Relaxed point defects in CsAgCO3 (Ibca)

Each is one defect in a periodic cell, named by the atoms that it adds and removes. Nearby atoms may have rearranged, and its site needn't be the most stable one. Unless it was free, the lattice is the bulk crystal's, which may come from another functional.

O in place of one Ag atom (Ag15C16Cs16O49, charge +1), relaxed in r2SCAN:
96
Lattice="3.1064 3.1458 -10.8037 12.4255 0 0 6.2127 -12.5833 0" pbc="T T T"
Ag 7.661 -3.923 -10.797
Ag 10.908 -2.238 -10.789
Ag 14.004 -1.026 -10.783
Ag 7.755 -0.88 -10.788
Ag 4.681 0.706 -10.772
Ag 14.319 -7.14 -10.736
Ag 7.72 2.254 -10.733
O 12.276 -8.773 -9.215
O 17.85 -8.749 -8.867
O 19.301 -6.991 -8.895
O 16.417 -5.541 -8.87
O 10.222 -5.233 -8.922
O 14.747 -3.979 -8.872
O 8.437 -3.816 -8.862
O 5.423 -2.434 -8.87
O 7.008 -0.786 -8.863
O 10.274 0.712 -8.86
O 14.685 2.096 -8.903
O 8.689 2.357 -8.883
O 13.63 -7.006 -8.809
O 11.573 -2.397 -8.844
O 13.285 -0.884 -8.841
O 3.954 0.568 -8.833
C 12.781 -7.944 -8.402
C 18.631 -7.909 -8.257
C 9.311 -4.567 -8.27
C 9.466 1.539 -8.254
C 15.57 -4.773 -8.248
C 6.211 -1.609 -8.241
C 12.427 -1.633 -8.219
C 3.122 1.376 -8.244
Cs 9.543 -7.944 -7.675
O 12.521 -7.938 -7.135
O 18.757 -7.967 -6.99
O 15.56 -4.787 -6.971
O 9.306 -4.67 -7.002
O 6.208 -1.609 -6.965
O 3.155 1.474 -6.97
O 9.454 1.532 -6.974
Cs 6.267 1.574 -7.03
Cs 15.638 -7.915 -6.864
Cs 12.469 -4.811 -6.925
Cs 6.222 -4.742 -6.904
Cs 15.548 -1.671 -6.876
O 12.412 -1.632 -6.944
Cs 9.302 -1.548 -6.906
Cs 12.523 1.507 -6.863
Cs 15.431 -11.093 -4.026
Cs 12.42 -7.891 -4.003
Cs 6.217 -7.771 -3.979
O 15.521 -7.877 -3.865
O 9.338 -7.845 -3.859
Cs 9.34 -4.728 -3.944
Cs 15.529 -4.707 -3.855
Cs 6.139 -1.578 -3.874
O 9.274 -1.598 -3.857
Cs 9.341 -10.996 -3.776
O 12.417 -11.04 -3.845
O 12.437 -4.763 -3.835
O 6.232 -4.723 -3.805
Cs 12.383 -1.653 -3.843
O 3.038 -1.538 -3.802
O 18.723 -11.163 -3.49
C 12.477 -11.018 -2.57
C 15.504 -7.858 -2.59
C 9.318 -7.811 -2.589
C 12.421 -4.789 -2.557
C 9.261 -1.622 -2.58
C 6.245 -4.71 -2.53
C 3.057 -1.585 -2.521
C 18.379 -10.705 -2.38
O 17.339 -10.023 -2.145
O 13.297 -11.826 -1.963
O 14.671 -8.65 -1.972
O 8.418 -8.534 -1.975
O 16.308 -7.05 -1.965
O 8.421 -2.42 -1.985
O 11.711 -10.186 -1.927
O 10.171 -7.073 -1.95
O 13.235 -5.593 -1.938
O 7.084 -5.503 -1.918
O 11.59 -4.007 -1.929
O 5.432 -3.92 -1.9
O 2.25 -2.421 -1.929
O 10.084 -0.856 -1.926
O 3.865 -0.804 -1.877
O 6.824 -10.987 -1.348
O 6.53 -10.215 -0.179
Ag 16.599 -10.061 -0.119
Ag 7.726 -8.309 -0.062
Ag 13.991 -11.722 -0.002
Ag 13.982 -8.536 -0.021
Ag 10.899 -7.245 -0.007
Ag 13.984 -5.454 0.001
Ag 7.793 -2.313 -0.018
Ag 10.784 -1.178 -0.002

O in place of one Ag atom (Ag15C16Cs16O49, charge -1), loosely relaxed in r2SCAN:
96
Lattice="3.1064 3.1458 -10.8037 12.4255 0 0 6.2127 -12.5833 0" pbc="T T T"
Ag 17.111 -8.514 -10.784
Ag 17.142 -5.406 -10.802
Ag 7.681 -3.991 -10.789
Ag 17.059 -2.276 -10.782
Ag 10.897 -2.154 -10.777
Ag 7.731 -0.871 -10.792
Ag 13.986 -0.931 -10.755
Ag 14.323 -7.07 -10.74
Ag 4.651 0.748 -10.747
Ag 7.682 2.31 -10.691
O 12.315 -8.788 -9.186
O 19.259 -6.894 -8.863
O 10.163 -5.298 -8.948
O 14.771 -3.944 -8.855
O 17.863 -8.69 -8.835
O 13.624 -6.977 -8.797
O 16.434 -5.509 -8.835
O 8.423 -3.833 -8.845
O 5.405 -2.405 -8.842
O 11.6 -2.366 -8.821
O 13.311 -0.857 -8.779
O 7.005 -0.777 -8.847
O 3.997 0.564 -8.777
O 10.296 0.753 -8.833
O 14.638 1.979 -8.834
O 8.708 2.39 -8.847
C 12.798 -7.929 -8.383
C 9.302 -4.602 -8.269
C 18.628 -7.828 -8.221
C 15.581 -4.744 -8.223
C 6.203 -1.588 -8.219
C 12.445 -1.614 -8.176
C 3.118 1.327 -8.185
C 9.477 1.563 -8.221
Cs 9.562 -8.013 -7.941
O 12.515 -7.922 -7.117
Cs 12.437 -4.809 -6.977
O 9.32 -4.677 -6.995
Cs 6.28 1.604 -7.018
Cs 15.649 -7.888 -6.874
O 18.752 -7.901 -6.948
O 15.546 -4.765 -6.942
Cs 6.24 -4.725 -6.884
O 6.206 -1.583 -6.94
Cs 9.316 -1.552 -6.935
O 12.426 -1.627 -6.896
O 3.174 1.433 -6.909
O 9.445 1.536 -6.937
Cs 12.521 1.561 -6.856
Cs 15.544 -1.67 -6.844
Cs 15.473 -11.026 -3.958
Cs 12.436 -7.854 -4.005
O 12.445 -10.999 -3.858
Cs 6.294 -7.774 -3.92
O 9.403 -7.829 -3.876
O 15.56 -7.848 -3.874
Cs 9.319 -4.729 -3.927
O 9.225 -1.579 -3.905
O 6.201 -4.668 -3.823
O 12.417 -4.71 -3.833
Cs 15.51 -4.697 -3.841
Cs 12.359 -1.577 -3.796
O 3.024 -1.536 -3.79
Cs 6.117 -1.529 -3.845
Cs 9.329 -10.971 -3.743
O 18.72 -10.986 -3.744
C 12.485 -10.97 -2.577
C 9.397 -7.807 -2.601
C 15.53 -7.843 -2.595
C 12.4 -4.737 -2.552
C 9.219 -1.588 -2.622
C 18.39 -10.845 -2.527
C 6.207 -4.661 -2.543
C 3.038 -1.572 -2.506
O 17.576 -9.969 -2.103
O 13.292 -11.778 -1.953
O 11.712 -10.134 -1.952
O 8.548 -8.565 -1.965
O 14.693 -8.633 -1.99
O 10.234 -7.027 -1.977
O 16.326 -7.033 -1.96
O 8.393 -2.392 -2.014
O 10.026 -0.803 -1.981
O 13.217 -5.54 -1.935
O 7.045 -5.435 -1.92
O 11.57 -3.957 -1.924
O 5.368 -3.883 -1.925
O 2.232 -2.408 -1.912
O 3.838 -0.786 -1.863
O 6.552 -11.73 -1.699
O 6.101 -11.693 -0.309
Ag 16.734 -10.16 -0.091
Ag 7.79 -8.288 -0.065
Ag 10.967 -7.193 -0.023
Ag 7.848 -2.255 -0.001
Ag 10.851 -1.063 -0.039

O in place of one Ag atom (Ag15C16Cs16O49, charge -3), loosely relaxed in r2SCAN:
96
Lattice="3.1064 3.1458 -10.8037 12.4255 0 0 6.2127 -12.5833 0" pbc="T T T"
Ag 7.641 -4.056 -10.792
Ag 13.819 -7.334 -10.64
Ag 10.771 -6.976 -10.462
Ag 4.748 2.572 -10.548
O 3.815 1.111 -9.215
O 9.99 -5.583 -8.973
O 6.994 -0.815 -8.98
O 8.397 -3.959 -8.866
O 14.773 -3.904 -8.866
O 5.35 -2.399 -8.913
O 11.618 -2.298 -8.918
O 13.275 -0.735 -8.881
O 10.172 0.804 -8.91
O 8.491 2.349 -8.902
O 14.443 2.451 -8.858
O 17.851 -8.651 -8.815
O 19.489 -7.062 -8.809
O 16.387 -5.519 -8.835
O 13.436 -6.999 -8.496
O 11.788 -8.553 -8.395
C 2.979 1.684 -8.41
C 9.253 -4.786 -8.304
C 6.192 -1.595 -8.33
C 12.436 -1.52 -8.272
C 9.31 1.561 -8.289
C 18.688 -7.875 -8.191
C 15.57 -4.709 -8.229
C 12.601 -7.757 -7.828
O 3.069 1.523 -7.137
O 9.331 -4.737 -7.016
Cs 12.406 -4.655 -7.006
O 6.217 -1.581 -7.047
Cs 9.31 -1.603 -7.048
O 12.417 -1.531 -6.991
O 9.29 1.516 -7.004
Cs 6.135 1.575 -7.023
Cs 9.382 -7.891 -6.854
Cs 15.628 -7.893 -6.857
O 18.71 -7.901 -6.908
Cs 6.225 -4.747 -6.934
O 15.56 -4.689 -6.949
Cs 15.528 -1.505 -6.948
Cs 12.425 1.57 -6.849
O 12.619 -7.659 -6.531
Cs 15.386 -11.057 -3.989
O 6.262 -4.773 -3.955
Cs 9.37 -4.75 -3.964
O 9.266 -1.67 -3.968
Cs 6.208 -1.577 -4.039
O 15.582 -7.938 -3.854
Cs 15.525 -4.798 -3.927
O 12.435 -4.708 -3.896
O 3.083 -1.71 -3.936
O 18.484 -11.028 -3.789
O 12.329 -11.072 -3.746
Cs 6.317 -7.949 -3.68
Cs 12.414 -7.947 -3.734
O 9.321 -7.807 -3.739
Cs 12.497 -1.583 -3.719
Cs 9.165 -11.037 -3.264
C 6.256 -4.719 -2.673
C 9.21 -1.639 -2.684
C 15.542 -7.909 -2.577
C 12.432 -4.725 -2.617
C 3.262 -1.805 -2.644
C 12.489 -11.055 -2.468
C 18.21 -11.085 -2.519
C 9.382 -7.707 -2.446
O 5.415 -3.928 -2.09
O 8.397 -2.457 -2.074
O 4.191 -1.033 -2.139
O 13.341 -11.914 -1.954
O 17.455 -10.101 -2.046
O 14.726 -8.704 -1.953
O 16.308 -7.062 -1.95
O 10.316 -6.878 -1.985
O 7.093 -5.467 -2.018
O 13.248 -5.534 -2.007
O 11.619 -3.933 -1.983
O 9.957 -0.802 -2.05
O 2.578 -2.611 -1.933
O 18.611 -12.023 -1.773
O 11.862 -10.203 -1.737
O 8.612 -8.335 -1.667
O 8.862 -11.558 -0.628
Ag 4.518 -3.97 -0.187
Ag 13.96 -5.458 -0.061
Ag 7.845 -5.279 -0.087
Ag 7.684 -2.232 -0.107
Ag 4.597 -0.879 -0.075
Ag 10.733 -0.742 -0.082
Ag 14.099 -11.74 -0.011
Ag 16.922 -10.262 -0.032
Ag 13.973 -8.58 -0.004
Ag 11.028 -7.09 -0.042
Ag 10.879 -4.043 -0.036

O in place of one Ag atom (Ag15C16Cs16O49, charge -2, atomic moments summing to 0.9 μB), loosely relaxed in r2SCAN:
96
Lattice="3.1064 3.1458 -10.8037 12.4255 0 0 6.2127 -12.5833 0" pbc="T T T"
Ag 17.149 -8.574 -10.792
Ag 20.029 -7.168 -10.721
Ag 7.605 -4.064 -10.742
Ag 4.697 3.069 -10.704
Ag 10.711 -6.446 -10.59
O 3.865 1.399 -9.423
O 14.723 -3.927 -8.873
O 5.32 -2.439 -8.891
O 11.59 -2.357 -8.886
O 6.99 -0.88 -8.939
O 13.253 -0.798 -8.87
O 10.245 0.793 -8.871
O 8.549 2.319 -8.891
O 14.38 2.48 -8.861
O 17.76 -8.675 -8.78
O 13.296 -7.16 -8.754
O 9.937 -5.538 -8.836
O 16.338 -5.539 -8.834
O 8.316 -3.938 -8.798
O 11.713 -8.804 -8.664
O 19.381 -7.068 -8.74
C 3.012 1.764 -8.534
C 6.171 -1.654 -8.299
C 12.423 -1.585 -8.251
C 9.384 1.554 -8.259
C 9.169 -4.73 -8.201
C 15.514 -4.734 -8.23
C 12.482 -7.939 -8.105
C 18.59 -7.907 -8.137
O 3.153 1.472 -7.289
Cs 12.357 -4.759 -7.036
O 6.185 -1.638 -7.017
Cs 9.303 -1.584 -6.993
O 12.426 -1.604 -6.97
Cs 6.168 1.477 -7.043
O 9.359 1.54 -6.977
O 18.618 -7.96 -6.856
Cs 9.325 -7.906 -6.915
Cs 15.525 -7.889 -6.882
Cs 6.139 -4.785 -6.869
O 9.233 -4.676 -6.918
O 15.48 -4.732 -6.949
Cs 15.501 -1.543 -6.922
O 12.449 -7.835 -6.816
Cs 12.482 1.514 -6.821
O 9.262 -1.656 -3.955
Cs 6.214 -1.592 -4.017
Cs 15.555 -11.041 -3.929
Cs 12.484 -7.945 -3.895
O 6.205 -4.782 -3.89
O 12.419 -4.769 -3.89
Cs 9.334 -4.748 -3.922
O 12.486 -11.07 -3.843
O 15.599 -7.898 -3.834
O 9.378 -7.805 -3.803
Cs 15.512 -4.686 -3.831
O 3.122 -1.571 -3.833
Cs 12.496 -1.674 -3.71
O 18.692 -11.192 -3.579
Cs 6.322 -7.997 -3.623
Cs 9.309 -10.955 -3.519
C 9.202 -1.625 -2.674
C 12.558 -11.044 -2.56
C 15.546 -7.889 -2.556
C 12.414 -4.788 -2.61
C 6.225 -4.726 -2.611
C 9.463 -7.697 -2.512
C 3.282 -1.603 -2.541
C 18.381 -11.245 -2.328
O 10.462 -6.953 -2.06
O 8.389 -2.442 -2.061
O 4.246 -0.828 -2.071
O 13.383 -11.871 -1.974
O 14.74 -8.709 -1.95
O 13.253 -5.575 -2.002
O 7.06 -5.485 -1.969
O 11.595 -4.005 -1.974
O 5.408 -3.915 -2.011
O 9.949 -0.789 -2.036
O 11.844 -10.197 -1.893
O 17.653 -10.243 -1.869
O 16.307 -7.051 -1.911
O 2.567 -2.324 -1.78
O 8.641 -8.25 -1.726
O 12.484 0.342 -1.587
O 8.739 -11.045 -0.773
Ag 11.085 -7.125 -0.085
Ag 4.59 -4.054 -0.098
Ag 7.763 -2.244 -0.066
Ag 4.851 -0.913 -0.087
Ag 10.829 -10.477 -0.016
Ag 13.952 -8.594 -0.004
Ag 13.931 -5.513 -0.041
Ag 7.805 -5.315 -0.041
Ag 10.831 -4.111 -0.034
Ag 10.566 -0.76 -0.033

O in place of one C atom (Ag16C15Cs16O49, charge -4), loosely relaxed in r2SCAN:
96
Lattice="3.1064 3.1458 -10.8037 12.4255 0 0 6.2127 -12.5833 0" pbc="T T T"
Ag 17.144 -5.377 -10.719
Ag 7.644 -4.034 -10.695
Ag 17.148 -2.225 -10.741
Ag 7.44 -0.74 -10.734
Ag 10.273 -5.789 -10.624
Ag 14.545 -3.68 -10.482
O 3.985 0.666 -8.952
O 14.707 2.18 -9.036
O 11.852 -8.989 -8.896
O 17.742 -8.674 -8.914
O 13.133 -7.119 -8.883
O 19.252 -6.968 -8.93
O 11.688 -2.241 -8.905
O 10.239 0.868 -8.938
O 8.513 2.363 -8.922
O 13.349 -0.685 -8.84
O 16.587 -5.519 -8.666
O 9.931 -5.256 -8.672
O 8.202 -3.79 -8.667
O 5.376 -2.446 -8.742
O 6.939 -0.79 -8.715
O 14.983 -3.918 -8.504
C 3.115 1.442 -8.369
C 12.503 -8.024 -8.258
C 18.501 -7.818 -8.289
C 12.492 -1.484 -8.254
C 9.383 1.623 -8.316
C 6.183 -1.655 -8.104
C 15.784 -4.781 -7.972
C 9.129 -4.461 -8.049
Cs 9.355 -7.934 -7.525
Cs 12.418 -4.805 -7.068
O 3.091 1.475 -7.092
O 12.45 -8.054 -6.957
O 18.516 -7.83 -7.014
O 12.476 -1.48 -6.96
Cs 9.385 -1.421 -7.014
O 9.399 1.626 -7.03
Cs 15.44 -7.903 -6.946
Cs 15.544 -1.545 -6.867
Cs 6.186 1.532 -6.854
Cs 12.511 1.672 -6.894
O 9.254 -4.34 -6.782
O 6.222 -1.703 -6.825
O 15.761 -4.897 -6.695
Cs 6.334 -4.874 -6.526
O 9.159 -7.913 -4.982
Cs 15.497 -11.007 -4.019
O 9.241 -1.689 -4.008
Cs 12.416 -1.638 -4.011
O 12.557 -4.722 -3.86
O 3.13 -1.538 -3.938
O 18.655 -11.214 -3.784
O 12.422 -11.078 -3.826
Cs 9.344 -10.712 -3.82
O 15.559 -7.909 -3.821
Cs 9.423 -5.044 -3.812
Cs 15.642 -4.802 -3.818
Cs 6.201 -1.64 -3.797
Cs 12.135 -7.867 -3.744
Cs 6.527 -8.014 -3.542
O 9.326 -7.825 -3.512
O 6.382 -4.833 -3.328
C 9.303 -1.67 -2.73
C 3.078 -1.526 -2.659
C 12.621 -4.621 -2.581
C 18.417 -11.301 -2.516
C 12.582 -11.08 -2.537
C 15.535 -7.906 -2.542
O 10.111 -0.835 -2.157
O 13.475 -11.969 -2.09
C 6.046 -4.659 -2.106
O 2.262 -2.346 -2.068
O 17.535 -10.445 -2.043
O 13.477 -5.381 -1.957
O 11.884 -3.747 -1.972
O 8.555 -2.49 -2.046
O 3.841 -0.706 -2.005
O 14.693 -8.678 -1.922
O 16.356 -7.121 -1.901
O 5.121 -3.742 -1.86
O 12.739 0.381 -1.779
O 11.97 -10.316 -1.746
O 8.063 -9.768 -1.427
O 10.57 -6.375 -1.42
Ag 9.477 -8.208 -1.236
O 6.516 -5.329 -1.116
Ag 8.64 -5.707 -0.387
Ag 10.975 -0.958 -0.24
Ag 14.111 -11.775 -0.128
Ag 8.264 -11.559 -0.14
Ag 16.858 -10.356 -0.089
Ag 1.582 -2.248 -0.101
Ag 7.926 -2.231 -0.07
Ag 10.986 -3.994 -0.04
Ag 4.475 -0.834 -0.003

O in place of one C atom (Ag16C15Cs16O49, charge -1, atomic moments summing to 0.9 μB), loosely relaxed in r2SCAN:
96
Lattice="3.1064 3.1458 -10.8037 12.4255 0 0 6.2127 -12.5833 0" pbc="T T T"
Ag 20.167 -7.2 -10.788
Ag 7.695 -4.012 -10.761
Ag 7.603 2.196 -10.777
Ag 10.417 -5.613 -10.726
O 11.71 -2.414 -9.053
O 13.264 -7.203 -8.994
O 14.844 -3.942 -8.96
O 11.573 -8.734 -8.878
O 16.5 -5.507 -8.877
O 13.322 -0.801 -8.937
O 3.919 0.753 -8.853
O 10.123 0.838 -8.904
O 8.411 2.345 -8.867
O 14.717 2.355 -8.87
O 17.934 -8.673 -8.822
O 19.521 -7.038 -8.8
O 5.31 -2.393 -8.81
O 6.899 -0.758 -8.812
O 9.894 -5.478 -8.746
O 8.274 -3.884 -8.744
C 12.46 -1.617 -8.377
C 12.458 -7.946 -8.317
C 15.631 -4.737 -8.298
C 9.275 1.588 -8.264
C 18.72 -7.856 -8.181
C 6.121 -1.591 -8.184
C 3.101 1.557 -8.237
C 9.117 -4.649 -8.123
Cs 12.413 -4.764 -7.15
O 12.379 -1.594 -7.092
Cs 9.325 -1.524 -7.067
Cs 9.376 -7.869 -6.966
O 12.505 -7.935 -7.029
Cs 15.566 -7.868 -7.045
O 15.536 -4.753 -7.019
O 3.093 1.561 -6.956
O 9.291 1.577 -6.983
Cs 12.418 1.55 -6.953
O 18.705 -7.862 -6.902
O 6.148 -1.609 -6.904
Cs 15.473 -1.588 -6.925
Cs 6.175 1.555 -6.865
O 9.198 -4.594 -6.846
Cs 6.152 -4.737 -6.748
Cs 12.603 -7.865 -3.951
O 9.535 -7.627 -4.028
Cs 12.391 -1.597 -3.994
O 18.609 -11.062 -3.857
Cs 15.498 -10.963 -3.943
O 15.688 -7.845 -3.895
O 12.491 -4.726 -3.905
Cs 15.585 -4.726 -3.924
Cs 9.292 -4.552 -3.88
O 3.052 -1.564 -3.861
O 9.283 -1.471 -3.88
Cs 9.297 -10.952 -3.736
Cs 6.169 -1.5 -3.739
O 12.292 -10.881 -3.585
Cs 6.464 -7.873 -3.582
O 6.337 -4.745 -3.562
O 9.901 -7.946 -2.768
C 18.531 -11.12 -2.579
C 15.639 -7.845 -2.614
C 12.489 -4.716 -2.627
C 3.003 -1.578 -2.582
C 9.343 -1.492 -2.601
C 12.548 -10.905 -2.321
C 6.078 -4.693 -2.304
O 17.699 -10.32 -1.974
O 14.808 -8.649 -2.018
O 16.413 -7.034 -1.958
O 10.265 -6.724 -2.028
O 13.307 -5.507 -1.99
O 11.676 -3.909 -2.007
O 2.181 -2.398 -1.996
O 10.212 -0.734 -2.003
O 6.835 -11.988 -1.944
O 13.444 -11.796 -1.927
O 5.16 -3.823 -1.924
O 8.546 -2.288 -1.948
O 3.771 -0.764 -1.917
O 8.25 -9.23 -1.63
O 12.002 -10.11 -1.478
O 6.642 -5.453 -1.438
Ag 8.596 -6.089 -0.407
Ag 9.893 -9.863 -0.344
Ag 11.254 -7.127 -0.191
Ag 14.084 -8.557 -0.054
Ag 10.971 -4.048 -0.059
Ag 7.653 -11.778 -0.016
Ag 14.227 -11.689 -0.005
Ag 13.986 -5.405 -0.003
Ag 4.38 -3.966 -0.002
Ag 1.502 -2.279 -0.02
Ag 7.798 -2.1 -0.015
Ag 10.93 -0.878 -0.044

O in place of one C atom (Ag16C15Cs16O49, charge -3, atomic moments summing to 0.9 μB), loosely relaxed in r2SCAN:
96
Lattice="3.1064 3.1458 -10.8037 12.4255 0 0 6.2127 -12.5833 0" pbc="T T T"
Ag 17.103 -5.408 -10.768
Ag 17.183 -2.248 -10.75
Ag 7.52 -0.87 -10.767
Ag 14.198 -0.785 -10.791
Ag 11.025 0.963 -10.799
Ag 7.714 2.119 -10.755
Ag 10.307 -5.724 -10.652
Ag 7.657 -4.04 -10.714
Ag 14.51 -3.67 -10.696
O 11.679 -8.836 -8.875
O 17.762 -8.627 -8.853
O 13.031 -7.018 -8.936
O 19.304 -6.95 -8.886
O 11.708 -2.172 -8.918
O 3.97 0.711 -8.872
O 10.26 0.873 -8.86
O 14.745 2.287 -8.933
O 8.52 2.351 -8.859
O 6.983 -0.768 -8.756
O 13.4 -0.649 -8.821
O 16.515 -5.483 -8.744
O 9.966 -5.263 -8.687
O 8.228 -3.803 -8.685
O 14.948 -3.835 -8.692
O 5.391 -2.397 -8.741
C 12.398 -7.892 -8.278
C 3.132 1.511 -8.275
C 18.532 -7.777 -8.237
C 12.521 -1.434 -8.249
C 9.397 1.622 -8.241
C 15.703 -4.705 -8.103
C 9.133 -4.498 -8.064
C 6.205 -1.596 -8.122
Cs 9.323 -7.837 -7.377
Cs 12.439 -4.714 -7.08
O 12.398 -7.92 -6.972
Cs 15.403 -7.846 -7.017
O 18.54 -7.765 -6.96
Cs 9.389 -1.439 -6.992
O 12.483 -1.443 -6.96
O 3.112 1.534 -7
O 9.406 1.637 -6.96
O 15.636 -4.789 -6.823
O 9.213 -4.432 -6.786
O 6.234 -1.606 -6.842
Cs 15.564 -1.536 -6.849
Cs 6.183 1.619 -6.848
Cs 12.53 1.706 -6.844
Cs 6.226 -4.751 -6.625
O 9.111 -8.741 -4.757
O 9.226 -7.53 -4.171
Cs 15.492 -11.022 -3.991
Cs 12.464 -1.65 -3.981
Cs 15.621 -4.868 -3.888
O 3.173 -1.738 -3.857
O 9.31 -1.617 -3.912
O 18.603 -11.203 -3.817
O 12.424 -11.103 -3.769
O 15.53 -7.926 -3.838
O 12.539 -4.743 -3.846
Cs 6.253 -1.663 -3.787
Cs 12.224 -7.922 -3.721
Cs 9.418 -4.732 -3.743
Cs 6.357 -8.031 -3.583
Cs 9.356 -11.187 -3.467
O 6.374 -4.851 -3.489
C 15.514 -7.93 -2.557
C 12.617 -4.661 -2.568
C 3.128 -1.755 -2.577
C 9.362 -1.594 -2.632
C 18.446 -11.273 -2.543
C 12.603 -11.09 -2.483
C 6.093 -4.761 -2.239
O 10.194 -0.792 -2.054
O 13.494 -11.975 -2.03
O 17.56 -10.474 -2.01
O 13.459 -5.442 -1.954
O 2.251 -2.506 -1.993
O 8.583 -2.398 -1.961
O 14.685 -8.719 -1.941
O 16.332 -7.146 -1.916
O 5.156 -3.887 -1.905
O 11.898 -3.775 -1.948
O 3.953 -0.999 -1.918
O 12.883 0.43 -1.852
O 11.995 -10.313 -1.697
O 10.521 -6.394 -1.669
O 7.975 -9.608 -1.559
Ag 9.325 -8.069 -1.558
O 6.64 -5.477 -1.329
Ag 8.753 -5.632 -0.324
Ag 14.132 -11.744 -0.071
Ag 7.869 -11.632 -0.068
Ag 10.989 -0.907 -0.119
Ag 16.911 -10.367 -0.041
Ag 1.556 -2.299 -0.032

Cs in place of one O atom (Ag16C16Cs17O47, charge +1), loosely relaxed in r2SCAN:
96
Lattice="3.1064 3.1458 -10.8037 12.4255 0 0 6.2127 -12.5833 0" pbc="T T T"
Ag 10.637 -2.178 -10.742
Ag 13.586 -0.705 -10.74
Ag 8.707 -7.616 -10.457
Ag 12.963 -3.754 -10.355
O 5.359 -2.196 -9.216
O 19.302 -7.033 -9.012
O 7.044 -0.68 -8.975
O 3.87 0.974 -8.971
O 11.529 -8.673 -8.896
O 17.707 -8.667 -8.885
O 13.142 -7.065 -8.929
O 9.953 -5.608 -8.887
O 8.457 -3.883 -8.922
O 10.125 0.763 -8.889
O 8.505 2.375 -8.921
O 14.653 2.562 -8.907
O 11.447 -2.413 -8.789
O 12.988 -0.729 -8.755
O 15.91 -5.473 -8.692
O 14.327 -3.842 -8.622
C 6.149 -1.49 -8.468
C 18.546 -7.865 -8.314
C 12.333 -7.848 -8.286
C 9.18 -4.743 -8.272
C 9.305 1.571 -8.279
C 3.069 1.747 -8.311
C 12.226 -1.577 -8.138
C 15.171 -4.666 -8.03
O 6.073 -1.569 -7.193
O 18.654 -7.854 -7.05
Cs 5.971 -4.643 -7.086
O 12.314 -7.817 -7.007
Cs 15.454 -7.83 -6.974
O 9.143 -4.754 -6.998
Cs 15.448 -1.484 -7.049
Cs 6.196 1.564 -7.019
O 9.285 1.576 -7.002
O 3.071 1.717 -7.036
Cs 9.144 -1.575 -6.928
O 12.226 -1.606 -6.867
Cs 12.382 1.596 -6.921
Cs 9.249 -7.819 -6.833
Cs 12.209 -4.724 -6.765
O 15.242 -4.612 -6.74
Cs 12.46 -7.917 -4.107
Cs 9.45 -10.944 -3.997
Cs 6.308 -7.867 -3.968
Cs 6.279 -1.576 -4.03
Cs 15.682 -11.078 -3.912
O 12.541 -10.955 -3.883
O 18.756 -11.013 -3.865
O 15.543 -7.788 -3.936
O 6.28 -4.711 -3.899
O 9.368 -1.646 -3.871
O 3.212 -1.45 -3.933
Cs 9.374 -4.779 -3.794
Cs 15.568 -4.624 -3.818
Cs 12.498 -1.604 -3.814
O 9.448 -7.862 -3.736
O 12.733 -5.055 -3.011
C 15.725 -7.884 -2.681
C 3.25 -1.433 -2.656
C 12.515 -11.037 -2.61
C 18.87 -11.036 -2.589
C 6.244 -4.686 -2.624
C 9.326 -1.614 -2.595
C 9.313 -7.881 -2.459
O 7.349 -11.839 -2.076
O 16.542 -7.066 -2.086
O 4.119 -0.66 -2.064
O 13.294 -11.896 -2.021
O 15.067 -8.805 -2.025
O 7.003 -5.511 -1.957
O 5.456 -3.837 -2.027
O 8.492 -2.399 -1.975
O 2.437 -2.193 -1.988
O 10.118 -0.791 -1.969
O 11.72 -10.248 -1.936
O 8.418 -8.683 -1.95
C 12.478 -4.524 -1.894
O 18.108 -10.299 -1.848
O 11.398 -3.78 -1.81
O 10.059 -7.12 -1.724
Cs 12.818 -7.779 -0.507
Ag 8.118 -11.723 -0.151
Ag 13.694 -4.721 -0.197
Ag 15.615 -9.513 -0.138
Ag 4.849 -7.082 -0.135
Ag 4.712 -3.936 -0.089
Ag 1.652 -1.973 -0.058
Ag 4.772 -0.891 -0.099
Ag 13.872 -11.858 -0.031
Ag 10.825 -10.537 -0.041
Ag 7.592 -8.6 -0.04
Ag 7.743 -2.274 -0.034
Ag 10.797 -0.878 -0.019
